Relaxed crystal structures

Sb2S3 (Cm), relaxed in r2SCAN+rVV10:
{"group": "Cm", "cell": {"a": 6.59, "b": 11.646, "c": 4.338, "beta": 121.87}, "sites": [["Sb", "4b", 0.117, 0.3401, 0.3505], ["S", "2a", 0.5811, 0, -0.0593], ["S", "4b", 0.1722, 0.1798, 0.0223]]}

AgSbS2 (C2), relaxed in r2SCAN+rVV10:
{"group": "C2", "cell": {"a": 6.735, "b": 4.204, "c": 6.535, "beta": 104.26}, "sites": [["Ag", "2a", 0, 0.95, 0], ["Sb", "2b", 0, 0.3752, 0.5], ["S", "4c", 0.2184, 0.7778, 0.744]]}

Sb2S3 (C2), relaxed in r2SCAN+rVV10:
{"group": "C2", "cell": {"a": 11.89, "b": 4.171, "c": 11.628, "beta": 115.63}, "sites": [["Sb", "4c", 0.1009, 0, 0.4176], ["Sb", "4c", 0.1808, 0.9983, 0.8495], ["S", "4c", 0.0175, 0.6438, 0.229], ["S", "4c", 0.1546, 0.0939, 0.0459], ["S", "4c", 0.204, 0.6087, 0.6002]]}

Sb2S3 (P21), relaxed in r2SCAN+rVV10:
{"group": "P2_1", "cell": {"a": 11.483, "b": 4.442, "c": 5.777, "beta": 110.96}, "sites": [["Sb", "2a", 0.1244, 0.36, 0.2287], ["Sb", "2a", 0.4513, 0.3602, 0.2221], ["S", "2a", -0.0323, 0.974, 0.22], ["S", "2a", 0.6115, 0.9902, 0.2203], ["S", "2a", 0.273, 0.01, 1.1312]]}

Sb2S3 (C2), relaxed in r2SCAN:
{"group": "C2", "cell": {"a": 11.529, "b": 4.933, "c": 6.057, "beta": 112.09}, "sites": [["Sb", "4c", 0.179, 0.36, 0.16], ["S", "4c", 0.3354, 0.9948, 0.2407], ["S", "2a", 0, 0.0482, 0]]}

Sb2S3 (Pna21), relaxed in r2SCAN+rVV10:
{"group": "Pna2_1", "cell": {"a": 10.727, "b": 11.493, "c": 4.441}, "sites": [["Sb", "4a", 0.1297, 0.1753, 0.36], ["Sb", "4a", 0.1429, 0.5028, 0.3602], ["S", "4a", 0.1334, 0.0177, 0.9787], ["S", "4a", 0.1456, 0.6603, 0.9835], ["S", "4a", 0.1846, 0.3385, 0.0103]]}

Sb2S3 (Ama2), relaxed in r2SCAN+rVV10:
{"group": "Ama2", "cell": {"a": 11.957, "b": 10.828, "c": 4.262}, "sites": [["Sb", "8c", 0.0978, 0.1457, 0], ["S", "4b", 0.25, 0.2196, 0.3565], ["S", "8c", 0.0588, 0.3653, 0.8842]]}

Ag3SbS3 (R3), relaxed in r2SCAN:
{"group": "R3", "cell": {"a": 7.766, "c": 11.153}, "sites": [["Ag", "9b", 0.5023, 0.4237, 0.0765], ["Sb", "3a", 0, 0, 0.0652], ["S", "9b", 0.3132, 0.1204, -0.0447]]}

Sb2S3 (Pnn2), relaxed in r2SCAN+rVV10:
{"group": "Pnn2", "cell": {"a": 9.909, "b": 12.527, "c": 4.191}, "sites": [["Sb", "4c", 0.1798, 0.0178, 0], ["Sb", "4c", 0.1725, 0.7436, -0.003], ["S", "4c", 0.1053, 0.1565, 0.6046], ["S", "4c", 0.2891, 0.8802, 0.6482], ["S", "4c", 0.1052, 0.6054, 0.6052]]}

Sb2S3 (Pnn2), relaxed in r2SCAN:
{"group": "Pnn2", "cell": {"a": 10.363, "b": 12.483, "c": 4.383}, "sites": [["Sb", "4c", 0.1796, 0.0215, 0], ["Sb", "4c", 0.1747, 0.7419, 0.9976], ["S", "4c", 0.1134, 0.1596, 0.6199], ["S", "4c", 0.2811, 0.8814, 0.672], ["S", "4c", 0.1136, 0.6041, 0.6197]]}
